Relaxed surfaces of Tb6Zr6N11 (C2/m)

Miller indices refer to the conventional cell with roughly a = 5.8 Å, b = 10.0 Å, c = 11.2 Å, beta = 100.0°. A slab's termination, or an adsorbate's site, needn't be the most stable one. Unless it was free, the lattice is the bulk crystal's, which may come from another functional.

A (13-3) slab (55 N, 30 Tb and 30 Zr atoms), relaxed in r2SCAN:
115
Lattice="10.0657 0 0 -3.3565 13.4717 0 0 0 25.1153" pbc="T T F"
N 3.362 3.324 7.75
Tb 1.669 4.987 7.732
Tb 5.044 5.011 7.75
Tb 5.03 1.585 7.792
Tb 8.392 1.602 7.79
N -0.007 3.332 7.751
N 6.709 3.328 7.753
Tb 8.383 5.057 7.755
N 0.033 6.965 7.801
N 6.675 6.96 7.802
N 3.358 7.093 7.761
Tb 1.679 1.519 7.855
Zr 1.572 8.417 7.937
Zr 5.135 8.419 7.942
N -0.008 10.107 7.876
N 6.717 10.108 7.879
N -0.003 13.263 7.912
N 6.71 13.264 7.92
Zr -1.679 8.59 8.029
N 3.356 13.237 7.956
Zr -1.675 11.693 8.054
Zr 1.521 11.77 8.064
Zr 5.189 11.771 8.063
N 1.681 5.014 10.04
Tb -0.005 3.284 10.147
Tb 3.36 3.284 10.145
N 5.031 5.015 10.06
N 8.386 5.01 10.064
N -1.676 8.499 10.134
N 1.666 8.519 10.086
N 5.039 8.521 10.091
Zr 3.354 13.366 10.143
N 1.678 1.5 10.215
N 5.037 1.5 10.162
N 8.385 1.501 10.164
Tb 6.71 3.245 10.182
Tb -0.006 6.704 10.192
Tb 3.35 6.728 10.16
Tb 6.717 6.709 10.196
Zr 0.053 10.127 10.244
Zr 6.653 10.126 10.245
N 1.704 11.751 10.235
N 5.008 11.754 10.234
Zr 3.358 10.183 10.332
Zr 0.084 13.426 10.279
Zr 6.627 13.426 10.279
Zr 1.679 1.536 12.446
Tb 5.024 4.964 12.547
N 3.355 6.691 12.542
Tb -1.681 8.456 12.543
N -0.001 10.199 12.535
N 3.355 10.197 12.505
N 6.708 10.198 12.535
Zr 1.581 11.753 12.518
Zr 5.125 11.752 12.518
Zr 4.939 1.617 12.597
Zr 8.483 1.617 12.597
N -0.001 3.17 12.581
N 3.356 3.171 12.58
N 6.709 3.173 12.611
Tb 1.679 4.914 12.573
Tb 8.392 4.963 12.558
N -0.001 6.685 12.558
N 6.709 6.678 12.573
Tb 1.672 8.407 12.558
Tb 5.039 8.406 12.568
N -3.335 13.422 12.557
N -0.024 13.419 12.558
Zr -1.681 11.833 12.669
Zr 6.706 3.186 14.783
Zr 0.08 13.415 14.836
Zr 6.623 13.415 14.836
N 5.056 1.615 14.881
N 8.36 1.619 14.88
Zr -0.055 3.243 14.872
Zr 3.41 3.243 14.87
Tb 0.004 6.665 14.923
Tb 3.346 6.661 14.919
Tb 3.354 10.124 14.933
N -1.68 11.869 14.901
Zr 6.71 0.004 14.972
N 5.025 4.848 15.024
N 1.674 4.871 14.981
N 8.398 4.851 15.029
Tb 6.714 6.641 14.955
Tb 0.003 10.086 14.968
Tb 6.703 10.085 14.97
N 1.678 11.869 14.951
N 5.027 11.869 14.953
N -1.683 8.356 15.075
N 1.678 8.359 15.051
N 5.033 8.354 15.055
Zr 4.875 1.598 17.053
Zr 8.542 1.599 17.052
Zr 1.673 1.676 17.061
Zr 1.677 4.779 17.086
N 0.001 0.107 17.203
N 3.353 0.105 17.196
N 6.708 0.133 17.159
N 0.006 3.262 17.239
N 3.347 3.261 17.237
Zr 4.928 4.951 17.174
Zr 8.492 4.952 17.178
N -0.035 6.405 17.314
N 3.389 6.41 17.314
Tb 1.672 11.768 17.325
Tb 5.034 11.785 17.323
Tb -1.681 11.851 17.26
N 6.705 6.276 17.354
Tb 1.681 8.312 17.36
Tb -1.671 8.383 17.383
Tb 5.02 8.359 17.366
N 0.005 10.037 17.364
N 3.354 10.041 17.362
N 6.702 10.045 17.366

A (101) slab (55 N, 30 Tb and 30 Zr atoms), relaxed in r2SCAN:
115
Lattice="10.0649 0 0 0 13.4715 0 0 0 25.1185" pbc="T T F"
Tb 5.032 5.035 7.74
Tb 1.682 1.587 7.792
Tb 8.383 1.587 7.792
N 0 3.319 7.752
N 3.347 3.332 7.754
N 6.718 3.332 7.754
Tb 1.679 5.013 7.751
Tb 8.386 5.013 7.751
N 3.316 6.964 7.8
N 6.749 6.964 7.8
N 0 7.079 7.766
Tb 5.032 1.533 7.852
Zr 1.782 8.419 7.942
Zr 8.283 8.419 7.942
N 3.363 10.108 7.877
N 6.702 10.108 7.877
N 3.36 13.264 7.919
N 6.705 13.264 7.919
Zr 5.032 8.59 8.027
N 0 13.238 7.959
Zr 5.032 11.692 8.053
Zr 1.834 11.769 8.065
Zr 8.231 11.769 8.065
N 5.032 5.008 10.045
Tb 3.35 3.284 10.149
Tb 6.715 3.284 10.149
N 1.672 5.015 10.063
N 8.393 5.015 10.063
N 1.689 8.52 10.093
N 5.032 8.498 10.131
N 8.376 8.52 10.093
Zr 0 13.365 10.145
N 1.675 1.5 10.164
N 5.032 1.501 10.213
N 8.39 1.5 10.164
Tb 0 3.247 10.182
Tb 0 6.732 10.166
Tb 3.367 6.706 10.194
Tb 6.698 6.706 10.194
Zr 3.296 10.125 10.244
Zr 6.769 10.125 10.244
N 1.652 11.754 10.237
N 8.413 11.754 10.237
Zr 0 10.184 10.333
Zr 3.271 13.426 10.28
Zr 6.794 13.426 10.28
Zr 5.032 1.534 12.447
Tb 5.032 8.456 12.535
N 0 10.2 12.509
N 3.356 10.199 12.534
N 6.709 10.199 12.534
Zr 1.771 11.752 12.517
Zr 8.294 11.752 12.517
Zr 1.771 1.618 12.602
Zr 8.294 1.618 12.602
N 0 3.17 12.61
N 3.356 3.171 12.584
N 6.709 3.171 12.584
Tb 5.032 4.914 12.584
Tb 1.681 4.963 12.55
Tb 8.384 4.963 12.55
N 0 6.685 12.559
N 3.352 6.685 12.559
N 6.713 6.685 12.559
Tb 1.681 8.407 12.568
Tb 8.384 8.407 12.568
N 3.374 13.421 12.559
N 6.691 13.421 12.559
Zr 5.032 11.836 12.671
Zr 0 3.186 14.786
Zr 3.271 13.415 14.838
Zr 6.794 13.415 14.838
N 1.652 1.616 14.881
N 8.413 1.616 14.881
Zr 3.296 3.245 14.875
Zr 6.769 3.245 14.875
Tb 3.367 6.664 14.925
Tb 6.698 6.664 14.925
Tb 0 10.123 14.937
N 5.032 11.869 14.905
Zr 0 0.004 14.974
N 1.689 4.85 15.026
N 5.032 4.872 14.987
N 8.376 4.85 15.026
Tb 0 6.638 14.952
Tb 3.35 10.086 14.969
Tb 6.715 10.086 14.969
N 1.675 11.87 14.955
N 8.39 11.87 14.955
N 1.672 8.355 15.056
N 5.032 8.361 15.073
N 8.393 8.355 15.056
Zr 1.834 1.601 17.054
Zr 8.231 1.601 17.054
Zr 5.032 1.678 17.065
Zr 5.032 4.78 17.092
N 0 0.132 17.159
N 3.36 0.106 17.199
N 6.705 0.106 17.199
N 3.363 3.262 17.241
N 6.702 3.262 17.241
Zr 1.782 4.951 17.176
Zr 8.283 4.951 17.176
N 3.316 6.406 17.318
N 6.749 6.406 17.318
Tb 1.682 11.782 17.327
Tb 5.032 11.837 17.267
Tb 8.383 11.782 17.327
N 0 6.291 17.352
Tb 5.032 8.335 17.379
Tb 1.679 8.356 17.367
Tb 8.386 8.356 17.367
N 3.347 10.038 17.364
N 6.718 10.038 17.364
N 0 10.051 17.367
